Relaxed point defects in In2MgSiN4 (Pmn21)

Each is one defect in a periodic cell, named by the atoms that it adds and removes. Nearby atoms may have rearranged, and its site needn't be the most stable one. Unless it was free, the lattice is the bulk crystal's, which may come from another functional.

N in place of one Mg atom (In16Mg7N33Si8, charge -2, atomic moments summing to 0.7 μB), loosely relaxed in r2SCAN:
64
Lattice="6.7298 5.7163 -5.383 6.7298 -5.7163 -5.383 -6.7298 5.7163 -5.383" pbc="T T T"
N 6.696 4.763 -14.426
In 8.393 3.94 -13.453
In 4.997 3.909 -13.432
N 3.308 7.282 -11.928
N 10.047 0.982 -11.653
N 5.769 3.596 -11.542
N 1.27 3.816 -11.336
N 8.44 3.988 -11.281
N 1.43 9.634 -11.289
In 8.297 1.878 -10.856
In 1.665 1.839 -10.781
In 5.032 1.818 -10.784
Si 6.88 4.651 -10.808
In 1.643 7.499 -10.752
In 4.909 7.085 -10.66
N 3.883 5.036 -9.903
N 6.762 -0.974 -9.013
N -0.06 4.748 -9.012
N 6.777 4.736 -9.047
N 3.345 -0.61 -8.749
N 10.079 -0.598 -8.675
N -1.87 1.787 -8.73
N 8.531 1.784 -8.736
N 1.855 1.793 -8.612
N 4.842 1.782 -8.614
N 3.361 5.172 -8.582
N -1.922 7.516 -8.639
N 1.85 7.542 -8.576
Si 10.059 1.09 -8.16
In 5.027 -1.799 -8.137
Mg -0.047 0.892 -8.134
Mg 6.736 0.873 -8.123
Si 3.343 1.005 -8.074
In 8.45 3.827 -8.053
In 1.664 3.888 -8.13
In 5.077 3.857 -8.137
Mg -0.072 6.607 -8.087
In 8.442 -1.817 -7.999
In -1.703 3.797 -7.957
Si 3.34 6.83 -7.972
N 3.345 1.001 -6.331
N -3.383 6.66 -6.326
N 0.012 0.57 -6.06
N 5.151 -1.739 -5.953
N 6.691 0.634 -6.024
N -0.034 6.285 -6.039
N 1.506 3.921 -5.935
N 5.204 3.953 -5.947
N -1.464 3.815 -5.826
In 5.067 -3.829 -5.469
Si 6.652 -1.019 -5.389
Mg 3.426 -0.83 -5.351
In 1.614 1.844 -5.405
In 5.042 1.872 -5.406
Si -0.01 4.67 -5.379
Si 6.703 4.734 -5.397
Mg -3.363 4.75 -5.439
Mg 3.337 4.845 -5.385
N 3.384 -0.666 -3.271
N 1.87 1.786 -3.237
N -1.885 1.814 -3.127
Mg 0.023 0.879 -2.716
Si 3.351 0.982 -2.691
N -0.015 0.635 -0.664

N in place of one Si atom (In16Mg8N33Si7, charge +1), loosely relaxed in r2SCAN:
64
Lattice="6.7298 5.7163 -5.383 6.7298 -5.7163 -5.383 -6.7298 5.7163 -5.383" pbc="T T T"
N 6.724 4.738 -14.373
In 5.02 3.871 -13.449
In 8.427 3.872 -13.447
Si 3.354 6.705 -13.437
N 3.324 1.016 -11.674
N 10.125 1.016 -11.674
N 3.37 6.686 -11.691
N 5.227 3.928 -11.278
N 8.218 3.928 -11.276
N 1.475 9.574 -11.266
N 1.275 4.019 -11.202
In 5.061 1.834 -10.755
In 8.387 1.834 -10.757
Mg 3.379 4.866 -10.75
In 1.604 1.833 -10.748
N -0.002 4.72 -10.735
Si 6.722 4.722 -10.735
In 1.665 7.476 -10.735
Si -0.005 10.392 -10.733
N -0.007 4.779 -9.244
N 6.724 -0.979 -9.06
N 6.722 4.733 -8.99
N 3.375 -0.651 -8.686
N 10.072 -0.65 -8.686
N 3.382 5.093 -8.681
N -1.884 1.784 -8.6
N 1.872 1.784 -8.6
N 4.867 1.766 -8.574
N 8.58 1.766 -8.574
N -1.888 7.49 -8.582
N 1.876 7.492 -8.582
In -1.705 3.89 -8.154
In 1.694 3.891 -8.157
Mg 6.724 0.832 -8.095
Mg -0.006 0.87 -8.061
Si 3.364 0.988 -8.052
In 5.035 3.862 -8.053
In 8.409 3.862 -8.054
Mg -0.006 6.626 -8.129
In 5.067 -1.807 -8.047
In 8.381 -1.809 -8.045
Si -3.39 6.73 -8.043
Si 3.378 6.731 -8.044
N 3.348 0.969 -6.306
N -0.006 6.363 -6.055
N -0.006 0.645 -5.983
N -1.487 3.947 -5.983
N 1.477 3.948 -5.985
N 6.725 0.379 -5.949
N 5.245 3.856 -5.883
N 5.435 -1.702 -5.822
In 5.115 -3.884 -5.366
Mg 3.335 -0.85 -5.367
In 5.054 1.758 -5.353
In -1.669 1.868 -5.385
In 1.657 1.868 -5.385
Si -0.005 4.731 -5.424
Mg -3.373 4.828 -5.406
Mg 3.364 4.827 -5.407
N 3.335 -0.625 -3.296
N -1.872 1.824 -3.201
N 1.859 1.822 -3.2
Mg -0.007 0.877 -2.72
N -0.005 0.585 -0.641

N in place of one Si atom (In16Mg8N33Si7, charge -1), loosely relaxed in r2SCAN:
64
Lattice="6.7298 5.7163 -5.383 6.7298 -5.7163 -5.383 -6.7298 5.7163 -5.383" pbc="T T T"
N 6.709 4.74 -14.371
In 4.979 3.897 -13.454
In 8.414 3.861 -13.459
Si 3.358 6.712 -13.445
N 10.128 1.071 -11.666
N 3.38 6.698 -11.692
N 6.712 0.665 -11.379
N 5.34 3.912 -11.313
N 8.245 3.936 -11.289
N 2.066 3.688 -11.215
N 1.443 9.527 -11.233
In 1.718 1.72 -10.792
In 4.991 1.845 -10.792
Mg 3.566 4.848 -10.757
In 8.381 1.853 -10.735
Si 6.771 4.726 -10.739
In 1.599 7.365 -10.736
Si -0.029 10.401 -10.731
N -0.187 4.885 -9.243
N 6.793 -1.023 -9.026
N 6.727 4.731 -8.99
N 3.379 -0.662 -8.657
N 10.075 -0.608 -8.747
N 3.419 5.122 -8.673
N 1.845 1.739 -8.603
N -1.881 1.809 -8.589
N 4.837 1.768 -8.6
N 8.568 1.775 -8.551
N -1.926 7.517 -8.562
N 1.857 7.473 -8.577
In 1.643 3.913 -8.471
Mg 6.701 0.815 -8.089
Mg -0.009 0.881 -8.061
In -1.744 3.919 -8.103
In 5.028 3.856 -8.05
Mg -0.053 6.638 -8.078
In 5.098 -1.792 -7.994
Si 3.337 0.994 -8.044
In 8.4 3.865 -8.014
Si 3.378 6.742 -8.03
In 8.463 -1.834 -7.882
N 3.322 1.015 -6.305
N -3.335 6.504 -6.328
N 1.463 3.987 -6.103
N 0.007 0.654 -5.973
N 6.589 0.409 -5.948
N -1.474 3.926 -5.934
N 5.203 3.926 -5.888
N 5.217 -1.605 -5.768
Mg 3.323 4.866 -5.46
In 5.138 -3.815 -5.363
Mg 3.285 -0.81 -5.38
In -1.659 1.866 -5.365
In 1.65 1.953 -5.407
Mg -3.358 4.731 -5.353
Si 0.02 4.726 -5.411
N 6.419 -0.876 -5.297
In 5.026 1.829 -5.346
N 3.29 -0.652 -3.334
N -1.875 1.842 -3.188
N 1.863 1.796 -3.228
Mg 0.004 0.888 -2.727
Si 3.326 0.967 -2.672
N 0 0.588 -0.645

N in place of one Si atom (In16Mg8N33Si7, charge -3), loosely relaxed in r2SCAN:
64
Lattice="6.7298 5.7163 -5.383 6.7298 -5.7163 -5.383 -6.7298 5.7163 -5.383" pbc="T T T"
N 6.72 4.763 -14.37
In 4.984 3.892 -13.488
In 8.436 3.861 -13.482
Si 3.338 6.7 -13.429
N 10.128 1.044 -11.671
N 3.335 6.698 -11.682
N 5.32 3.939 -11.327
N 8.233 3.949 -11.304
N 1.495 9.613 -11.22
N 1.957 3.71 -11.141
In 1.725 1.707 -10.776
In 5.019 1.86 -10.792
In 8.393 1.857 -10.752
Mg 3.523 4.85 -10.759
Si 6.763 4.738 -10.748
In 1.519 7.412 -10.736
Si -0.008 10.428 -10.733
N -0.246 4.882 -9.237
N 6.778 -1.009 -9.053
N 6.726 4.738 -9.004
N 10.046 -0.623 -8.725
N 3.418 5.106 -8.681
N 3.424 -0.669 -8.636
N 1.879 1.702 -8.585
N -1.891 1.771 -8.571
N 4.857 1.773 -8.609
N 8.567 1.776 -8.569
N -1.922 7.514 -8.588
N 1.869 7.466 -8.564
In 1.633 3.893 -8.513
Mg 6.705 0.809 -8.077
Mg 0.004 0.892 -8.052
In -1.778 3.882 -8.104
Mg -0.049 6.645 -8.102
In 5.128 -1.844 -7.964
Si 3.375 0.986 -8.028
In 5.032 3.866 -8.029
In 8.389 3.864 -7.994
Si 3.379 6.72 -8.033
In 8.42 -1.826 -7.845
N 3.391 1.034 -6.286
N -3.313 6.537 -6.332
N 1.467 3.986 -6.101
N 6.663 0.208 -6.011
N 0.025 0.667 -5.973
N -0.014 6.379 -6.027
N -1.474 3.93 -5.95
N 5.193 4.012 -5.875
N 5.159 -1.627 -5.723
In 5.156 -3.85 -5.369
Mg 3.264 -0.793 -5.372
In -1.681 1.858 -5.383
In 5.175 1.858 -5.395
In 1.688 1.961 -5.407
Si 0.023 4.726 -5.426
Mg 3.307 4.867 -5.442
Mg -3.326 4.765 -5.341
N 6.256 -0.861 -5.234
N 3.279 -0.641 -3.331
N -1.878 1.803 -3.218
N 1.871 1.808 -3.222
Mg 0.009 0.896 -2.734
Si 3.337 0.98 -2.678
N 0.037 0.584 -0.672

N in place of one Si atom (In16Mg8N33Si7, charge -2, atomic moments summing to 0.6 μB), loosely relaxed in r2SCAN:
64
Lattice="6.7298 5.7163 -5.383 6.7298 -5.7163 -5.383 -6.7298 5.7163 -5.383" pbc="T T T"
N 6.716 4.76 -14.372
In 4.984 3.891 -13.484
In 8.424 3.865 -13.474
Si 3.34 6.707 -13.43
N 10.123 1.058 -11.669
N 3.342 6.708 -11.68
N 5.323 3.933 -11.326
N 8.236 3.947 -11.299
N 1.978 3.703 -11.16
N 1.479 9.599 -11.228
In 1.73 1.706 -10.78
In 5.015 1.857 -10.793
Mg 3.53 4.851 -10.764
In 8.385 1.859 -10.746
Si 6.763 4.735 -10.746
In 1.534 7.408 -10.733
Si -0.018 10.429 -10.735
N -0.22 4.863 -9.241
N 6.784 -1.02 -9.042
N 6.724 4.734 -8.999
N 10.055 -0.616 -8.726
N 3.417 5.116 -8.681
N 3.407 -0.665 -8.641
N 1.867 1.715 -8.587
N -1.889 1.785 -8.572
N 4.849 1.775 -8.61
N 8.563 1.778 -8.562
N -1.919 7.512 -8.587
N 1.863 7.471 -8.567
In 1.645 3.896 -8.502
Mg 6.701 0.808 -8.084
In -1.769 3.894 -8.097
Mg -0.051 6.638 -8.096
In 5.113 -1.822 -7.978
Mg -0.001 0.887 -8.049
Si 3.365 0.991 -8.031
In 5.029 3.866 -8.035
In 8.391 3.867 -8.003
Si 3.377 6.73 -8.032
In 8.438 -1.829 -7.857
N 3.38 1.031 -6.29
N -3.314 6.53 -6.333
N 1.464 3.985 -6.107
N 6.678 0.212 -6.003
N 0.02 0.667 -5.967
N -0.013 6.378 -6.015
N -1.475 3.927 -5.941
N 5.19 4 -5.88
N 5.18 -1.638 -5.737
In 5.142 -3.851 -5.358
Mg 3.274 -0.799 -5.376
In -1.675 1.86 -5.373
In 5.154 1.85 -5.393
In 1.683 1.958 -5.406
Si 0.022 4.723 -5.421
Mg 3.307 4.87 -5.447
Mg -3.337 4.758 -5.346
N 6.288 -0.876 -5.246
N 3.286 -0.648 -3.333
N -1.877 1.821 -3.202
N 1.871 1.804 -3.223
Mg 0.009 0.894 -2.734
Si 3.337 0.975 -2.68
N 0.023 0.599 -0.661

N in place of one In atom (In15Mg8N33Si8, charge +2), loosely relaxed in r2SCAN:
64
Lattice="6.7298 5.7163 -5.383 6.7298 -5.7163 -5.383 -6.7298 5.7163 -5.383" pbc="T T T"
N 6.769 4.647 -14.338
Si 3.372 6.71 -13.457
In 8.472 3.818 -13.389
In 4.997 3.925 -13.419
N 10.191 1.022 -11.671
N 3.394 6.714 -11.711
N 6.668 0.675 -11.393
N 2.908 1.044 -11.441
N 5.24 3.947 -11.273
N 8.235 3.927 -11.251
N 1.546 9.564 -11.281
N 0.534 0.737 -11.17
N 1.486 4.124 -11.218
In 8.411 1.822 -10.765
In 4.997 1.878 -10.79
Mg 3.363 4.851 -10.787
In 1.67 7.464 -10.75
Si 6.746 4.735 -10.749
Si 0.134 10.339 -10.667
N 1.784 1.122 -10.629
N 1.876 1.41 -9.326
N 6.773 -0.973 -9.039
N -0.101 4.825 -9.011
N 6.748 4.784 -8.995
N 3.415 -0.729 -8.701
N 10.088 -0.635 -8.717
N 4.872 1.801 -8.655
N 3.415 5.079 -8.696
N -1.858 1.797 -8.616
N 8.608 1.77 -8.605
N 1.899 7.463 -8.569
N -2.019 7.522 -8.443
Mg -0.048 0.824 -8.168
Si 3.48 0.905 -8.192
In 1.652 4.043 -8.248
In 5.116 -1.874 -8.077
Mg 6.741 0.883 -8.102
In 8.401 3.825 -8.076
In -1.732 3.892 -8.06
In 5.063 3.891 -8.089
Mg -0.055 6.654 -8.072
Si 3.412 6.714 -8.037
In 8.418 -1.792 -7.934
N 3.268 1.076 -6.469
N 0.018 0.635 -6.075
N 6.611 0.75 -5.984
N 1.471 3.962 -6.048
N 5.223 -1.728 -5.921
N -1.5 3.932 -5.909
N 5.323 4.069 -5.917
In 5.161 -3.783 -5.355
Si 6.709 -0.917 -5.383
Mg 3.338 -0.828 -5.41
In -1.645 1.816 -5.381
In 1.602 1.917 -5.415
In 4.974 1.929 -5.367
Mg -3.354 4.668 -5.357
Si -0.014 4.741 -5.4
Mg 3.373 4.875 -5.416
N 1.798 1.86 -3.257
N 3.298 -0.606 -3.235
N -1.812 1.754 -3.192
Mg 0.069 0.904 -2.675
Si 3.178 1.023 -2.692

N in place of one In atom (In15Mg8N33Si8, charge -2), loosely relaxed in r2SCAN:
64
Lattice="6.7298 5.7163 -5.383 6.7298 -5.7163 -5.383 -6.7298 5.7163 -5.383" pbc="T T T"
N 6.609 4.585 -14.412
In 4.923 3.781 -13.452
In 8.406 3.953 -13.509
N 10.138 1.033 -11.692
N 3.374 6.717 -11.71
N 5.243 3.927 -11.298
N 8.221 3.952 -11.336
N 1.526 4.095 -11.253
N 1.441 9.602 -11.289
In 4.993 1.812 -10.8
In 8.419 1.861 -10.79
Si 6.731 4.727 -10.788
Si 0.039 4.751 -10.775
Mg 3.359 4.834 -10.803
In 1.657 7.528 -10.761
N 1.233 1.33 -9.059
N 6.786 -1.003 -9.022
N -0.028 4.803 -9.01
N 6.752 4.767 -9.05
N 3.418 -0.63 -8.707
N 10.053 -0.643 -8.698
N 3.44 5.164 -8.73
N -1.989 1.825 -8.64
N 5.009 1.794 -8.605
N 8.571 1.799 -8.615
N 2.219 1.968 -8.616
N -1.882 7.455 -8.643
N 1.902 7.54 -8.593
In 1.727 4.044 -8.161
In 5.083 -1.836 -8.085
Mg -0.375 0.705 -8.13
Mg 6.802 0.85 -8.098
Si 3.609 0.952 -8.054
Si 10.04 1 -8.076
In -1.706 3.896 -8.071
In 5.068 3.922 -8.081
In 8.419 3.887 -8.063
Mg -0.01 6.642 -8.081
Si -3.365 6.676 -8.049
Si 3.41 6.772 -8.049
In 8.422 -1.931 -7.928
N 3.371 0.961 -6.351
N -3.329 6.67 -6.373
N -0.016 0.641 -6.078
N 6.689 0.684 -6.018
N 1.493 3.947 -5.981
N 0.023 6.371 -6.007
N 5.26 -1.76 -5.92
N 5.168 3.884 -5.934
N -1.491 3.952 -5.911
In 5.245 -3.868 -5.396
Mg 3.374 -0.905 -5.424
In 5.05 1.842 -5.384
In -1.667 1.872 -5.389
In 1.656 1.861 -5.436
Si 0.013 4.73 -5.385
Si 6.665 4.703 -5.401
Mg 3.361 4.872 -5.408
Mg -3.525 4.969 -5.402
N 3.345 -0.666 -3.368
N 1.903 1.771 -3.3
N -1.831 1.82 -3.231
Mg 0.078 0.89 -2.666
N -0.08 0.518 -0.711

N in place of one In atom (In15Mg8N33Si8, charge -4), loosely relaxed in r2SCAN:
64
Lattice="6.7298 5.7163 -5.383 6.7298 -5.7163 -5.383 -6.7298 5.7163 -5.383" pbc="T T T"
N 6.719 4.723 -14.426
In 5.006 3.888 -13.484
In 8.44 3.898 -13.492
Si 3.414 6.716 -13.487
N 10.208 1.026 -11.685
N 3.418 6.679 -11.734
N 1.599 4.09 -11.384
N 6.72 0.701 -11.291
N 5.251 3.889 -11.319
N 8.213 3.903 -11.327
N 1.472 9.516 -11.255
In 4.899 1.81 -10.754
In 8.473 1.822 -10.77
Si 6.723 4.67 -10.768
Mg 3.443 4.819 -10.804
Si 0.005 4.648 -10.695
In 1.683 7.434 -10.747
N 0.91 3.116 -10.4
N 6.759 -1.006 -9.02
N 6.723 4.64 -9.033
N -0.125 5.024 -8.958
N 10.095 -0.623 -8.756
N 3.381 -0.646 -8.709
N 3.375 5.073 -8.711
N -1.816 1.798 -8.627
N 4.84 1.76 -8.571
N 8.645 1.789 -8.605
N -1.873 7.525 -8.552
N 1.907 7.503 -8.568
In 1.614 3.772 -8.365
In 8.455 -1.957 -8.097
In 5.047 -1.843 -8.085
Mg 0.041 0.863 -8.122
Mg 6.75 0.853 -8.117
In -1.679 3.917 -8.07
Si -3.379 6.696 -8.051
N 1.865 1.696 -8.027
In 5.021 3.857 -8.015
In 8.417 3.867 -8.021
Mg -0.008 6.709 -7.955
Si 3.408 6.704 -8.04
Si 3.386 0.946 -7.935
N -3.397 6.653 -6.367
N 3.521 0.799 -6.204
N 5.204 -1.768 -5.956
N -0.035 0.583 -5.992
N 6.759 0.592 -6.048
N 1.48 3.999 -6.003
N 5.19 3.774 -5.859
N -1.501 3.958 -5.897
In 1.729 1.839 -5.652
Mg 3.378 4.847 -5.461
In 5.496 -3.85 -5.435
Mg 3.369 -0.991 -5.362
In -1.636 1.861 -5.411
Si 6.689 4.642 -5.427
Si 0.022 4.74 -5.383
Mg -3.487 4.927 -5.399
In 5.129 1.712 -5.292
N 1.91 1.741 -3.398
N 3.337 -0.682 -3.317
N -1.857 1.781 -3.264
Mg 0.07 0.84 -2.809
N -0.103 0.355 -0.897

N in place of one In atom (In15Mg8N33Si8, charge +3, atomic moments summing to 0.7 μB), loosely relaxed in r2SCAN:
64
Lattice="6.7298 5.7163 -5.383 6.7298 -5.7163 -5.383 -6.7298 5.7163 -5.383" pbc="T T T"
N 6.774 4.653 -14.346
Si 3.364 6.707 -13.45
In 8.469 3.822 -13.384
In 5.014 3.919 -13.418
N 10.185 1.012 -11.673
N 3.374 6.687 -11.701
N 2.914 1.055 -11.457
N 5.245 3.934 -11.275
N 1.471 4.246 -11.335
N 1.552 9.576 -11.292
N 0.531 0.752 -11.184
N 8.238 3.92 -11.249
In 8.407 1.816 -10.766
In 5.009 1.868 -10.788
Mg 3.425 4.852 -10.76
Si 6.749 4.725 -10.75
In 1.686 7.502 -10.733
Si 0.139 10.34 -10.673
N 1.785 1.145 -10.645
N 1.878 1.423 -9.339
N 6.74 -0.953 -9.026
N -0.069 4.776 -9.003
N 6.747 4.782 -8.999
N 3.407 -0.726 -8.703
N 10.106 -0.635 -8.716
N 4.878 1.801 -8.655
N 3.407 5.071 -8.69
N -1.866 1.792 -8.603
N 8.604 1.762 -8.605
N 1.893 7.46 -8.562
N -2.017 7.52 -8.463
Mg -0.045 0.825 -8.173
Si 3.487 0.906 -8.194
In 5.095 -1.883 -8.081
In 8.431 -1.801 -8.089
Mg 6.736 0.896 -8.097
In 8.402 3.823 -8.089
In -1.742 3.88 -8.051
In 5.071 3.885 -8.089
In 1.659 4.109 -8.092
Mg -0.067 6.657 -8.082
Si 3.412 6.717 -8.036
N 3.279 1.073 -6.467
N 0.01 0.623 -6.084
N 6.638 0.739 -5.972
N 1.477 3.961 -5.964
N -0.062 6.379 -6.023
N 5.23 -1.754 -5.916
N -1.5 3.921 -5.906
N 5.329 4.059 -5.92
Si 6.636 -0.889 -5.357
Mg 3.331 -0.836 -5.407
In -1.648 1.808 -5.388
In 1.597 1.88 -5.421
In 4.97 1.935 -5.366
Mg -3.354 4.675 -5.359
Si -0.032 4.745 -5.382
Mg 3.398 4.877 -5.402
In 5.143 -3.814 -5.34
N 1.792 1.847 -3.26
N 3.305 -0.608 -3.239
N -1.818 1.75 -3.198
Mg 0.059 0.894 -2.677
Si 3.181 1.02 -2.69

N in place of one In atom (In15Mg8N33Si8, charge +1, atomic moments summing to 0.7 μB), loosely relaxed in r2SCAN:
64
Lattice="6.7298 5.7163 -5.383 6.7298 -5.7163 -5.383 -6.7298 5.7163 -5.383" pbc="T T T"
N 6.768 4.646 -14.331
Si 3.376 6.71 -13.463
In 8.477 3.819 -13.394
In 4.999 3.918 -13.421
N 10.193 1.025 -11.674
N 3.394 6.714 -11.716
N 6.669 0.678 -11.385
N 2.953 1.037 -11.443
N 5.241 3.948 -11.269
N 1.546 9.567 -11.274
N 8.234 3.929 -11.25
N 1.483 4.139 -11.228
N 0.51 0.742 -11.126
In 8.414 1.823 -10.768
In 4.979 1.873 -10.786
Mg 3.365 4.856 -10.788
In 1.669 7.472 -10.753
Si 6.745 4.737 -10.745
Si 0.141 10.371 -10.665
N 1.781 1.19 -10.603
N 1.898 1.511 -9.231
N 6.775 -0.983 -9.052
N -0.085 4.813 -9.018
N 6.747 4.783 -8.988
N 3.418 -0.737 -8.699
N 10.089 -0.635 -8.728
N 3.393 5.06 -8.693
N -1.855 1.796 -8.618
N 4.863 1.789 -8.646
N 8.608 1.771 -8.606
N 1.899 7.462 -8.571
In 1.664 3.855 -8.377
N -2.012 7.517 -8.443
Mg -0.02 0.831 -8.169
Si 3.43 0.912 -8.208
In 5.108 -1.877 -8.084
Mg 6.728 0.877 -8.112
In 8.407 3.831 -8.069
In -1.725 3.899 -8.068
In 5.054 3.885 -8.089
Mg -0.031 6.621 -8.068
Si 3.403 6.691 -8.041
In 8.417 -1.794 -7.936
N 3.261 1.072 -6.465
N 0.019 0.637 -6.068
N 1.463 3.949 -6.089
N 6.609 0.757 -5.992
N 5.22 -1.726 -5.924
N -1.507 3.936 -5.912
N 5.326 4.076 -5.913
In 5.193 -3.794 -5.365
Si 6.705 -0.908 -5.388
Mg 3.338 -0.819 -5.405
In -1.646 1.822 -5.382
In 1.605 1.922 -5.402
In 4.968 1.931 -5.363
Mg -3.367 4.725 -5.366
Si -0.005 4.732 -5.418
Mg 3.356 4.867 -5.442
N 3.299 -0.594 -3.23
N -1.817 1.741 -3.193
N 1.798 1.857 -3.241
Mg 0.066 0.902 -2.649
Si 3.178 1.032 -2.634

N in place of one In atom (In15Mg8N33Si8, charge -1, atomic moments summing to 0.7 μB), loosely relaxed in r2SCAN:
64
Lattice="6.7298 5.7163 -5.383 6.7298 -5.7163 -5.383 -6.7298 5.7163 -5.383" pbc="T T T"
N 6.67 4.625 -14.403
In 4.95 3.795 -13.461
In 8.416 3.881 -13.483
N 10.128 1.013 -11.699
N 3.38 6.708 -11.714
N 5.251 3.925 -11.301
N 8.225 3.937 -11.324
N 1.458 9.601 -11.292
N 1.517 4.1 -11.248
In 4.995 1.816 -10.815
In 8.411 1.846 -10.779
Si 6.737 4.72 -10.777
Si 0.028 4.754 -10.783
Mg 3.36 4.822 -10.813
In 1.657 7.515 -10.779
N 1.151 1.586 -9.071
N 6.787 -1.009 -9.027
N -0.05 4.806 -9.015
N 6.754 4.769 -9.037
N 3.387 -0.646 -8.725
N 10.067 -0.644 -8.698
N 2.224 1.981 -8.717
N 3.454 5.129 -8.729
N -1.973 1.826 -8.644
N 4.982 1.779 -8.616
N 8.576 1.791 -8.611
N -1.893 7.475 -8.645
N 1.902 7.497 -8.603
In 5.087 -1.849 -8.091
Mg -0.405 0.679 -8.085
Mg 6.799 0.845 -8.102
Si 3.625 0.905 -8.052
Si 10.05 0.998 -8.077
In -1.724 3.9 -8.071
In 5.086 3.905 -8.074
In 8.428 3.882 -8.072
In 1.699 4.173 -8.104
Mg -0.043 6.655 -8.091
Si 3.417 6.752 -8.053
Si -3.371 6.682 -8.045
In 8.428 -1.918 -7.929
N 3.345 0.972 -6.376
N -3.323 6.639 -6.372
N -0.007 0.635 -6.068
N 6.674 0.684 -6.027
N 1.498 3.93 -5.977
N 0.022 6.363 -6.019
N 5.248 -1.759 -5.929
N -1.484 3.935 -5.909
N 5.193 3.896 -5.922
In 5.197 -3.864 -5.41
Mg 3.368 -0.902 -5.425
In 1.649 1.85 -5.405
In 5.041 1.844 -5.386
In -1.67 1.855 -5.381
Si 0.007 4.729 -5.386
Si 6.695 4.706 -5.395
Mg -3.464 4.911 -5.434
Mg 3.378 4.865 -5.394
N 3.342 -0.655 -3.378
N 1.895 1.78 -3.28
N -1.831 1.804 -3.225
Mg 0.088 0.893 -2.639
N -0.053 0.549 -0.661

N in place of one In atom (In15Mg8N33Si8, charge -3, atomic moments summing to 0.7 μB), loosely relaxed in r2SCAN:
64
Lattice="6.7298 5.7163 -5.383 6.7298 -5.7163 -5.383 -6.7298 5.7163 -5.383" pbc="T T T"
N 6.712 4.703 -14.408
In 5.019 3.857 -13.46
In 8.427 3.886 -13.472
Si 3.392 6.707 -13.469
N 10.148 1.001 -11.694
N 3.407 6.699 -11.721
N 1.611 4.145 -11.444
N 6.713 0.677 -11.335
N 5.26 3.881 -11.297
N 8.222 3.907 -11.303
N 1.458 9.551 -11.272
In 4.911 1.796 -10.761
In 8.426 1.818 -10.769
Si 6.727 4.68 -10.752
Mg 3.468 4.841 -10.808
In 1.677 7.476 -10.757
Si -0.01 4.667 -10.749
N 1.161 3.196 -10.464
N 6.747 -0.991 -9.018
N 6.734 4.677 -9.012
N -0.061 4.893 -8.991
N 3.367 -0.652 -8.704
N 10.102 -0.64 -8.73
N 3.382 5.076 -8.721
N -1.85 1.786 -8.625
N 4.832 1.759 -8.577
N 8.623 1.773 -8.603
N -1.855 7.497 -8.578
N 1.898 7.496 -8.584
In 1.675 3.776 -8.276
In 8.457 -1.95 -8.176
In 5.036 -1.843 -8.101
Mg 0.018 0.852 -8.13
Mg 6.734 0.859 -8.103
N 1.843 1.696 -8.054
In -1.679 3.888 -8.06
Si -3.364 6.687 -8.058
Si 3.393 6.701 -8.052
In 5.03 3.853 -8.042
In 8.43 3.861 -8.037
Mg 0.001 6.646 -8.013
Si 3.371 0.947 -7.949
N -3.398 6.671 -6.375
N 3.518 0.803 -6.218
N 5.243 -1.815 -5.953
N -0.046 0.58 -6.002
N 6.744 0.61 -6.03
N 1.487 3.977 -5.962
N 5.197 3.83 -5.884
N -1.5 3.947 -5.895
In 1.714 1.804 -5.642
In 5.29 -3.907 -5.425
Mg 3.39 -0.987 -5.363
In -1.636 1.855 -5.391
Si 0.014 4.734 -5.385
Si 6.694 4.684 -5.407
Mg 3.371 4.835 -5.443
Mg -3.51 4.945 -5.401
In 5.109 1.767 -5.322
N 1.912 1.737 -3.385
N 3.36 -0.689 -3.321
N -1.857 1.777 -3.237
Mg 0.08 0.853 -2.732
N -0.054 0.471 -0.768

Mg in place of one N atom (In16Mg9N31Si8, charge +1), loosely relaxed in r2SCAN:
64
Lattice="6.7298 5.7163 -5.383 6.7298 -5.7163 -5.383 -6.7298 5.7163 -5.383" pbc="T T T"
N 6.603 4.725 -14.445
N 4.786 7.366 -14.179
In 8.342 3.889 -13.468
In 4.977 3.704 -13.409
N 3.34 6.64 -11.78
N 5.239 3.841 -11.307
N 1.419 3.907 -11.346
N 8.186 3.91 -11.305
N 1.555 9.59 -11.312
Mg 3.336 4.775 -10.885
In 1.64 1.811 -10.793
In 8.38 1.845 -10.798
Si 6.697 4.695 -10.756
Si 0.103 10.342 -10.825
In 5.067 1.75 -10.72
In 1.692 7.501 -10.73
Mg 11.497 -0.17 -10.095
N -0.013 4.646 -9.032
N 6.688 4.699 -9.016
N 6.619 -0.926 -8.909
N 3.435 5.188 -8.915
N 10.001 -0.708 -8.831
N 3.242 -0.613 -8.733
N 1.806 1.763 -8.677
N 4.793 1.776 -8.577
N 8.535 1.756 -8.639
N -1.88 7.394 -8.62
N 1.859 7.503 -8.543
In 8.322 -1.918 -8.095
In 4.891 -1.75 -8.092
Mg -0.014 0.885 -8.105
Si 3.269 1.018 -8.072
Si 10.003 0.962 -8.122
In -1.712 3.78 -8.119
In 8.391 3.838 -8.109
In 1.784 3.874 -8.091
In 4.93 3.898 -8.076
Mg 0.003 6.477 -8.102
Si 3.365 6.689 -8.074
Mg 6.675 0.928 -8.03
N 3.233 1.036 -6.317
N 3.395 6.567 -6.277
N -3.367 6.678 -6.319
N -0.062 0.605 -6.032
N 6.726 0.685 -5.964
N 0.07 6.158 -6
N 5.15 -1.585 -5.942
N -1.605 3.837 -5.913
N 5.31 3.899 -5.939
In 5.076 -3.607 -5.65
Mg 2.513 4.76 -5.613
Si 6.71 -0.954 -5.378
Mg 3.249 -0.788 -5.375
In 4.988 1.833 -5.411
In 1.506 2.021 -5.428
Mg -3.408 4.828 -5.424
In -1.734 1.737 -5.321
Si -0.2 4.597 -5.234
N 3.345 -0.711 -3.296
N 1.856 1.721 -3.212
N -1.881 1.845 -3.12
Mg -0.012 0.833 -2.73
Si 3.348 0.93 -2.682
N -0.078 0.596 -0.615
